Relaxed point defects in MgSn2O5 (Cmcm)

Each is one defect in a periodic cell, named by the atoms that it adds and removes. Nearby atoms may have rearranged, and its site needn't be the most stable one. Unless it was free, the lattice is the bulk crystal's, which may come from another functional.

Mn in place of one Mg atom (Mg9MnO50Sn20, charge +1, atomic moments summing to 3.8 μB), relaxed in r2SCAN:
80
Lattice="0 0 -10.2143 0 10.3191 0 9.8537 5.1596 0" pbc="T T T"
O 3.953 3.159 -9.584
O 5.904 8.317 -9.583
Sn 1.993 3.768 -9.518
Sn 5.917 3.769 -9.54
O 1.971 8.321 -9.548
Sn 0.001 8.881 -9.527
Sn 3.941 8.929 -9.54
Sn 7.864 8.925 -9.518
O 7.886 13.479 -9.547
O 0.002 3.096 -9.386
O 0.001 0.548 -8.984
O 1.985 5.7 -9.036
O 5.911 5.7 -9.042
O 3.944 10.861 -9.043
O 7.872 10.858 -9.037
Mn 0.001 1.862 -7.662
O 2.041 2.815 -7.663
Mg 2 7.099 -7.662
Mg 5.875 7.088 -7.662
O 0.001 7.983 -7.663
O 3.946 7.996 -7.662
O 7.814 7.974 -7.662
Mg 3.981 12.249 -7.663
Mg 7.857 12.257 -7.663
O 5.911 13.154 -7.663
O 0.002 0.548 -6.341
O 1.987 5.7 -6.289
O 5.913 5.7 -6.283
O 3.947 10.861 -6.284
O 7.873 10.858 -6.289
O 0.001 3.096 -5.94
Sn 1.992 3.767 -5.808
Sn 5.916 3.768 -5.786
O 1.971 8.321 -5.778
Sn 0.002 8.881 -5.798
Sn 3.941 8.931 -5.785
Sn 7.864 8.926 -5.807
O 7.886 13.479 -5.778
O 3.953 3.158 -5.743
O 5.903 8.317 -5.742
O 1.951 2.011 -4.477
O 0.001 7.176 -4.455
O 7.907 7.169 -4.477
Sn 0.002 1.418 -4.419
Sn 1.97 6.554 -4.422
Sn 5.913 6.561 -4.422
O 3.937 7.165 -4.433
Sn 3.943 11.72 -4.423
Sn 7.886 11.711 -4.422
O 5.92 12.323 -4.433
O 0 9.803 -3.975
O 1.904 4.615 -3.944
O 5.93 4.629 -3.926
O 3.924 9.789 -3.924
O 7.951 9.772 -3.943
O 0.002 2.34 -2.556
O 3.917 2.344 -2.556
Mg 1.968 3.234 -2.556
Mg 5.918 3.224 -2.556
O 1.957 7.496 -2.555
O 5.94 7.502 -2.555
Mg 0.001 8.396 -2.556
Mg 3.938 8.384 -2.555
Mg 7.888 8.391 -2.555
O 7.899 12.655 -2.556
O 1.906 4.614 -1.168
O 5.932 4.629 -1.186
O 3.926 9.79 -1.186
O 7.952 9.773 -1.167
O 0.001 9.804 -1.136
Sn 0.002 1.418 -0.692
Sn 1.97 6.554 -0.689
Sn 5.913 6.56 -0.688
O 0.001 7.176 -0.656
O 3.937 7.165 -0.678
Sn 3.943 11.721 -0.689
Sn 7.886 11.712 -0.69
O 5.92 12.324 -0.679
O 1.951 2.011 -0.635
O 7.907 7.169 -0.634

Mn in place of one Mg atom (Mg9MnO50Sn20, charge -1, atomic moments summing to 4 μB), loosely relaxed in r2SCAN:
80
Lattice="0 0 -10.2143 0 10.3191 0 9.8537 5.1596 0" pbc="T T T"
O 0.002 3.181 -9.602
O 3.951 3.161 -9.567
O 5.905 8.319 -9.567
O 7.88 13.472 -9.55
Sn 1.979 3.766 -9.539
Sn 5.917 3.768 -9.533
O 1.976 8.314 -9.547
Sn 0.001 8.903 -9.538
Sn 3.94 8.928 -9.533
Sn 7.878 8.924 -9.539
O 9.849 5.672 -9.053
O 1.979 5.702 -9.043
O 5.902 5.703 -9.038
O 3.951 10.863 -9.038
O 7.874 10.86 -9.043
Mn 0.005 1.945 -7.66
O 2.026 2.858 -7.663
Mg 1.977 7.099 -7.664
Mg 5.897 7.103 -7.662
O 0.001 7.955 -7.663
O 3.946 7.978 -7.662
O 7.83 8.017 -7.662
Mg 3.96 12.263 -7.663
Mg 7.879 12.256 -7.664
O 5.912 13.137 -7.663
O 0.005 0.506 -6.266
O 1.986 5.701 -6.287
O 5.907 5.701 -6.287
O 3.952 10.862 -6.288
O 7.872 10.859 -6.286
O 3.95 3.16 -5.757
Sn 1.976 3.766 -5.787
Sn 5.916 3.766 -5.792
O 1.978 8.31 -5.775
O 5.907 8.319 -5.756
Sn 0.002 8.896 -5.784
Sn 3.942 8.928 -5.792
Sn 7.88 8.925 -5.786
O 7.88 13.469 -5.775
O 0.001 3.176 -5.734
O 0.001 7.148 -4.452
Sn 0.002 1.388 -4.413
O 1.972 1.998 -4.442
Sn 1.977 6.554 -4.421
Sn 5.914 6.559 -4.42
O 3.942 7.162 -4.429
O 7.885 7.156 -4.442
Sn 3.943 11.718 -4.421
Sn 7.878 11.712 -4.421
O 5.913 12.321 -4.428
O 1.975 4.622 -3.923
O 5.92 4.624 -3.928
O 3.934 9.783 -3.926
O 7.88 9.78 -3.922
O 9.852 14.93 -3.919
O 0.002 2.348 -2.555
O 3.937 2.353 -2.556
Mg 1.973 3.219 -2.555
Mg 5.914 3.22 -2.556
O 1.964 7.508 -2.557
O 5.918 7.511 -2.555
Mg 0.001 8.368 -2.553
Mg 3.941 8.379 -2.555
Mg 7.883 8.377 -2.554
O 7.892 12.667 -2.558
O 1.985 4.625 -1.188
O 5.922 4.624 -1.184
O 0.006 9.773 -1.188
O 3.937 9.784 -1.184
O 7.874 9.783 -1.188
Sn 0.002 1.39 -0.694
O 1.972 1.999 -0.67
Sn 1.977 6.557 -0.692
Sn 5.914 6.559 -0.69
O 0.001 7.152 -0.667
O 3.943 7.164 -0.682
O 7.885 7.157 -0.671
Sn 3.943 11.719 -0.691
Sn 7.879 11.716 -0.692
O 5.913 12.323 -0.684

Mn in place of one Mg atom (Mg9MnO50Sn20, atomic moments summing to 4.7 μB), loosely relaxed in r2SCAN:
80
Lattice="0 0 -10.2143 0 10.3191 0 9.8537 5.1596 0" pbc="T T T"
O 0.001 3.179 -9.609
O 3.951 3.158 -9.573
O 1.976 8.311 -9.553
O 5.906 8.317 -9.573
O 7.881 13.469 -9.555
Sn 1.979 3.765 -9.542
Sn 5.917 3.768 -9.536
Sn 0.002 8.904 -9.54
Sn 3.941 8.928 -9.536
Sn 7.878 8.924 -9.542
O 9.847 5.67 -9.051
O 1.98 5.699 -9.043
O 5.903 5.7 -9.038
O 3.952 10.861 -9.038
O 7.876 10.858 -9.043
Mn 0.003 1.944 -7.658
O 2.024 2.868 -7.664
Mg 1.977 7.096 -7.664
Mg 5.899 7.099 -7.662
O 0.001 7.969 -7.663
O 3.948 7.991 -7.663
O 7.833 8.027 -7.663
Mg 3.959 12.259 -7.662
Mg 7.881 12.254 -7.663
O 5.911 13.15 -7.664
O 0.008 0.503 -6.265
O 1.987 5.699 -6.286
O 5.909 5.699 -6.287
O 3.953 10.859 -6.287
O 7.874 10.857 -6.285
O 3.949 3.157 -5.753
Sn 1.976 3.766 -5.785
Sn 5.915 3.766 -5.791
O 1.978 8.307 -5.771
O 5.907 8.316 -5.752
Sn 0.002 8.896 -5.782
Sn 3.942 8.927 -5.79
Sn 7.88 8.925 -5.784
O 7.879 13.466 -5.772
O 0.001 3.172 -5.73
O 0.001 7.152 -4.457
Sn 0.002 1.389 -4.415
O 1.972 2.002 -4.446
Sn 1.976 6.554 -4.424
Sn 5.914 6.559 -4.424
O 3.943 7.165 -4.435
O 7.886 7.159 -4.447
Sn 3.942 11.719 -4.424
Sn 7.879 11.712 -4.423
O 5.914 12.325 -4.434
O 1.974 4.624 -3.924
O 5.919 4.625 -3.929
O 3.934 9.786 -3.928
O 7.879 9.782 -3.922
O 9.849 14.932 -3.92
O 0.001 2.335 -2.554
O 3.937 2.339 -2.555
Mg 1.973 3.221 -2.555
Mg 5.914 3.222 -2.556
O 1.965 7.495 -2.557
O 5.918 7.497 -2.555
Mg 0.001 8.371 -2.553
Mg 3.942 8.382 -2.556
Mg 7.882 8.378 -2.554
O 7.891 12.655 -2.557
O 1.985 4.627 -1.188
O 5.921 4.626 -1.184
O 0.007 9.777 -1.186
O 3.937 9.786 -1.184
O 7.872 9.786 -1.188
Sn 0.001 1.392 -0.69
O 1.972 2.001 -0.663
Sn 1.975 6.558 -0.689
Sn 5.914 6.558 -0.687
O 0.001 7.157 -0.661
O 3.942 7.168 -0.676
O 7.884 7.16 -0.665
Sn 3.942 11.718 -0.687
Sn 7.88 11.716 -0.689
O 5.913 12.326 -0.677

Mn in place of one Mg atom (Mg19MnO100Sn40, charge +3, atomic moments summing to 2 μB), relaxed in r2SCAN:
160
Lattice="7.883 0 10.2143 -7.883 -10.3191 0 3.9415 -10.3191 -10.2143" pbc="T T T"
O 1.973 -12.304 -9.524
O 3.936 -9.646 -8.91
Mn -3.945 -18.676 -7.661
O -2.239 -17.982 -7.663
Mg 1.928 -13.544 -7.669
O -0.018 -12.682 -7.662
O 3.942 -12.621 -7.661
O 3.942 -9.646 -6.412
O -1.982 -14.972 -6.289
O 2.009 -14.925 -6.291
O -0.011 -9.807 -6.276
O -3.942 -17.505 -5.899
O -0.025 -17.501 -5.913
Sn 1.979 -16.859 -5.815
O -1.983 -12.353 -5.773
O 1.974 -12.296 -5.8
Sn 3.94 -11.761 -5.814
Sn -0.018 -11.743 -5.793
Sn -1.947 -16.87 -5.744
Sn 1.945 -6.545 -5.737
O 1.951 -18.607 -4.472
O -0.004 -13.485 -4.47
O 3.939 -13.434 -4.452
O 1.983 -8.309 -4.477
O 5.91 -8.311 -4.49
Sn 0.012 -19.269 -4.427
Sn -1.982 -14.073 -4.414
Sn 1.964 -14.073 -4.426
O -3.945 -13.479 -4.437
Sn -0.011 -8.952 -4.415
Sn 3.945 -8.858 -4.375
O 1.89 -16.008 -3.955
O 3.941 -10.797 -4.047
O -2.004 -16.021 -3.91
O 0.017 -10.877 -3.93
O 7.859 -10.865 -3.925
O 2.018 -5.693 -3.907
O 0.001 -18.323 -2.552
Mg 1.941 -17.396 -2.596
O 1.978 -13.13 -2.571
O 5.907 -13.126 -2.56
Mg -3.933 -12.253 -2.562
Mg 7.886 -12.266 -2.554
Mg 3.94 -12.231 -2.58
O 0.003 -7.99 -2.567
Mg -1.969 -7.092 -2.556
O -5.917 -13.119 -2.539
O -1.967 -13.148 -2.55
Mg -0.005 -12.256 -2.539
O 3.968 -7.95 -2.546
Mg 1.95 -7.082 -2.511
Mg 5.944 -7.076 -2.506
O -1.88 -16.008 -1.15
O 2.011 -16.012 -1.199
O 5.867 -16.015 -1.197
O -3.966 -10.867 -1.18
O 7.907 -10.872 -1.175
O -0.005 -10.848 -1.174
O 3.958 -10.828 -1.211
O -2.035 -5.701 -1.175
O 1.953 -5.673 -1.176
Sn 3.936 -19.179 -0.731
Sn -1.956 -14.072 -0.672
Sn 1.974 -14.062 -0.694
Sn 5.898 -14.07 -0.694
O 0.013 -13.471 -0.666
O 3.937 -13.464 -0.68
Sn 7.874 -8.953 -0.676
Sn -3.93 -8.946 -0.693
Sn 0.007 -8.918 -0.676
Sn 3.944 -8.905 -0.662
O 1.977 -8.297 -0.686
Sn -1.977 -3.767 -0.694
Sn 1.977 -3.748 -0.687
O -0.004 -3.117 -0.657
O 1.973 -18.625 -0.622
O -3.937 -13.472 -0.646
O 7.878 -13.485 -0.65
O -1.983 -8.299 -0.636
O 5.935 -8.291 -0.635
Sn 1.946 -16.862 0.636
Sn 5.934 -16.87 0.633
O 0.008 -7.155 0.638
O 3.938 -7.15 0.641
O -1.957 -12.323 0.661
O 1.975 -12.337 0.651
O 5.901 -12.346 0.653
Sn -3.925 -11.734 0.683
Sn 0.009 -11.708 0.692
Sn 3.937 -11.715 0.668
Sn 7.869 -11.744 0.687
Sn -1.959 -6.552 0.686
Sn 1.968 -6.535 0.683
Sn 5.91 -6.539 0.71
O 1.965 -1.968 0.688
Sn -0.003 -1.445 0.704
O 3.938 -17.505 0.793
O -3.969 -7.181 0.795
O 7.913 -7.189 0.807
O 1.975 -14.962 1.181
O 5.901 -14.969 1.179
O -3.936 -9.797 1.167
O 0.02 -9.775 1.182
O 3.943 -9.786 1.176
O 7.868 -9.809 1.18
O -1.944 -4.616 1.171
O 1.96 -4.599 1.174
O 5.905 -4.614 1.193
O 3.933 -12.653 2.547
Mg -3.746 -8.458 2.549
O -1.909 -7.503 2.549
Mg 5.884 -13.55 2.554
Mg -1.948 -13.533 2.563
Mg 1.967 -13.537 2.556
O 0.011 -12.644 2.563
Mg 7.687 -8.461 2.561
Mg 0.041 -8.382 2.553
Mg 3.907 -8.38 2.555
O 10.119 -7.66 2.556
O 1.973 -7.472 2.554
O 5.852 -7.506 2.56
Mg 2.025 -3.221 2.553
O 3.957 -2.34 2.556
O 1.962 -14.963 3.929
O -3.924 -9.802 3.932
O 0.007 -9.784 3.935
O 3.926 -9.776 3.925
O 1.957 -4.599 3.934
O 5.91 -4.62 3.934
O 7.912 -7.191 4.315
Sn 0.007 -11.713 4.445
Sn 3.937 -11.711 4.416
Sn 1.973 -6.535 4.424
Sn 5.905 -6.548 4.423
O 1.966 -1.968 4.423
Sn 3.958 -1.418 4.426
O -1.958 -12.324 4.464
O 1.973 -12.336 4.46
O 0.004 -7.152 4.465
O 3.934 -7.152 4.473
O 5.926 -8.297 5.746
Sn 1.973 -14.063 5.805
Sn 0 -8.904 5.772
Sn 3.939 -8.917 5.784
O 1.967 -8.298 5.794
Sn 5.927 -3.759 5.797
Sn 1.975 -3.75 5.793
O 3.944 -3.152 5.766
O 7.893 -3.141 5.792
O -0.011 -10.824 6.324
O 3.963 -10.849 6.279
O 1.966 -5.674 6.284
O 5.983 -5.695 6.286
Mg 1.989 -7.083 7.618
O 3.94 -7.985 7.674
O -0.024 -7.95 7.655
O 5.914 -2.815 7.67
Mg 7.881 -1.916 7.685
O -0.011 -10.798 9.154
O 1.956 -8.308 9.586

Mn in place of one Mg atom (Mg19MnO100Sn40, charge +2, atomic moments summing to 2.9 μB), relaxed in r2SCAN:
160
Lattice="7.883 0 10.2143 -7.883 -10.3191 0 3.9415 -10.3191 -10.2143" pbc="T T T"
O 1.973 -12.302 -9.533
O 3.935 -9.669 -8.957
Mn -3.944 -18.633 -7.663
O -2.055 -17.983 -7.663
Mg 1.941 -13.539 -7.665
O -0.012 -12.66 -7.662
O 3.94 -12.627 -7.661
O 3.944 -9.668 -6.367
O -1.952 -14.96 -6.298
O 1.982 -14.929 -6.288
O -0.013 -9.797 -6.278
O -3.941 -17.482 -6.004
O -0.003 -17.492 -5.826
Sn -1.941 -16.874 -5.789
Sn 1.982 -16.864 -5.802
O -1.978 -12.342 -5.77
O 1.974 -12.298 -5.791
Sn -0.011 -11.73 -5.788
Sn 3.941 -11.725 -5.818
Sn 1.939 -6.555 -5.787
O -3.944 -13.48 -4.451
O 0 -13.479 -4.455
O 3.94 -13.44 -4.456
O 1.995 -8.3 -4.491
O 5.894 -8.297 -4.487
Sn 0.008 -19.249 -4.426
O 1.965 -18.616 -4.447
Sn -1.978 -14.079 -4.424
Sn 1.971 -14.072 -4.426
Sn -0.008 -8.936 -4.421
Sn 3.943 -8.888 -4.398
O 3.941 -10.82 -4.009
O -2.028 -16.026 -3.939
O 1.943 -16.006 -3.938
O 0.021 -10.863 -3.927
O 7.857 -10.852 -3.924
O 2.037 -5.705 -3.939
O 0 -18.304 -2.553
Mg 1.965 -17.4 -2.572
O -1.971 -13.15 -2.555
O 1.978 -13.14 -2.561
O 5.906 -13.136 -2.555
Mg -3.941 -12.256 -2.558
Mg 7.882 -12.259 -2.555
Mg 3.94 -12.242 -2.574
O 0.016 -7.985 -2.57
O 3.949 -7.968 -2.557
Mg -1.97 -7.095 -2.554
O -5.916 -13.136 -2.549
Mg -0.001 -12.259 -2.547
Mg 1.967 -7.084 -2.536
Mg 5.917 -7.082 -2.534
O -1.939 -16.009 -1.169
O 2.031 -16.022 -1.17
O 5.847 -16.022 -1.169
O -3.967 -10.856 -1.182
O 0.001 -10.853 -1.178
O 7.904 -10.858 -1.18
O 3.946 -10.841 -1.202
O -1.989 -5.695 -1.177
O 1.959 -5.681 -1.18
Sn 3.938 -19.208 -0.711
Sn -1.966 -14.075 -0.678
Sn 1.973 -14.075 -0.684
Sn 5.904 -14.077 -0.684
O -3.944 -13.467 -0.653
O 0.007 -13.478 -0.667
O 3.939 -13.472 -0.662
O 7.881 -13.478 -0.658
Sn -3.934 -8.931 -0.686
Sn 0.006 -8.92 -0.683
Sn 3.94 -8.914 -0.671
Sn 7.874 -8.932 -0.681
O -1.972 -8.304 -0.662
O 1.975 -8.304 -0.676
O 5.917 -8.302 -0.659
Sn -1.971 -3.761 -0.688
Sn 1.971 -3.752 -0.684
O -0.002 -3.124 -0.652
O 1.987 -18.616 -0.624
Sn 1.939 -16.872 0.68
Sn 5.941 -16.875 0.679
O -1.962 -12.324 0.657
O 1.972 -12.336 0.66
O 5.905 -12.337 0.656
Sn -3.931 -11.724 0.681
Sn 0.004 -11.713 0.687
Sn 3.937 -11.718 0.673
Sn 7.873 -11.729 0.681
O -3.945 -7.174 0.717
O 0.006 -7.162 0.653
O 3.937 -7.16 0.655
O 7.887 -7.179 0.719
Sn -1.957 -6.552 0.684
Sn 1.969 -6.545 0.683
Sn 5.903 -6.547 0.695
O 1.965 -1.974 0.684
Sn -0.002 -1.409 0.708
O 3.938 -17.482 0.894
O 1.954 -14.958 1.189
O 5.927 -14.959 1.188
O -3.932 -9.79 1.17
O 0.011 -9.779 1.178
O 3.943 -9.788 1.176
O 7.87 -9.796 1.173
O -1.964 -4.616 1.175
O 1.964 -4.608 1.176
O 5.914 -4.619 1.185
O 3.937 -12.657 2.55
Mg -1.958 -13.537 2.558
Mg 1.963 -13.534 2.555
Mg 5.903 -13.538 2.553
O 0.003 -12.647 2.559
Mg -3.864 -8.426 2.551
Mg 0.019 -8.384 2.554
Mg 3.924 -8.383 2.555
Mg 7.804 -8.431 2.556
O 9.937 -7.666 2.553
O -1.949 -7.495 2.552
O 1.971 -7.481 2.554
O 5.889 -7.501 2.556
Mg 2.004 -3.218 2.553
O 3.954 -2.333 2.556
O 1.945 -14.959 3.918
O -3.928 -9.79 3.935
O 0.002 -9.787 3.934
O 3.934 -9.78 3.928
O 1.963 -4.607 3.932
O 5.915 -4.621 3.931
Sn 0.004 -11.717 4.439
Sn 3.937 -11.714 4.419
O 7.887 -7.181 4.39
Sn 5.9 -6.552 4.424
Sn 1.972 -6.544 4.425
O 1.966 -1.973 4.425
Sn 3.952 -1.405 4.427
O -1.963 -12.323 4.461
O 1.97 -12.336 4.45
O 0.004 -7.159 4.453
O 3.935 -7.161 4.457
Sn 1.973 -14.076 5.792
Sn 0.001 -8.913 5.779
Sn 3.936 -8.92 5.79
O 1.967 -8.303 5.784
O 5.913 -8.306 5.769
Sn 1.969 -3.751 5.791
Sn 5.917 -3.759 5.793
O 7.888 -3.154 5.781
O 3.938 -3.147 5.767
O 3.947 -10.854 6.282
O -0.001 -10.839 6.313
O 1.965 -5.679 6.287
O 5.935 -5.695 6.287
Mg 1.973 -7.083 7.643
O -0.008 -7.967 7.665
O 3.925 -7.981 7.676
O 5.914 -2.816 7.666
Mg 7.884 -1.926 7.68
O -0.005 -10.822 9.115
O 1.945 -8.297 9.597
